Relaxed structures from a DFT study of the gas-phase reaction Si(CH3)3(OCH3) + Si(NH2)(OSiH3)3 → Si(CH3)3(NHSi(OSiH3)3) + CH3OH; second reactant: a molecular model of an amino group on oxide, surface modeled: silicon oxynitride

They can include metastable forms and fragments. Learned potentials proposed many of the starting structures.

The reactants' complex (4 C, 23 H, 1 N, 4 O and 5 Si atoms, singlet), relaxed in ωB97X-D3(BJ):
37
pbc="F F F"
C 1.288 -0.738 -2.547
H 0.462 -0.998 -3.232
H 2.072 -0.215 -3.123
H 1.714 -1.672 -2.148
O 0.823 0.045 -1.463
Si 0.367 1.64 -1.669
C -0.849 1.77 -3.08
H -1.737 1.144 -2.902
H -0.398 1.463 -4.037
H -1.187 2.813 -3.194
C 1.881 2.665 -2.052
H 1.607 3.726 -2.169
H 2.369 2.345 -2.987
H 2.621 2.595 -1.239
C -0.394 2.149 -0.053
H -0.693 3.209 -0.083
H 0.321 2.022 0.775
H -1.285 1.544 0.17
N 1.456 -1.073 1.252
H 1.525 -0.625 0.347
H 2.332 -1.105 1.75
Si -0.026 -1 2.071
O -1.219 -1.082 0.969
Si -1.6 -1.861 -0.42
H -2.709 -2.811 -0.141
H -2.069 -0.873 -1.423
H -0.448 -2.621 -0.96
O -0.111 -2.251 3.118
Si 0.217 -3.843 2.886
H 1.68 -4.093 2.968
H -0.472 -4.619 3.945
H -0.275 -4.283 1.553
O -0.266 0.347 2.949
Si -1.477 1.338 3.428
H -1.861 1.023 4.828
H -2.666 1.186 2.551
H -0.994 2.74 3.362
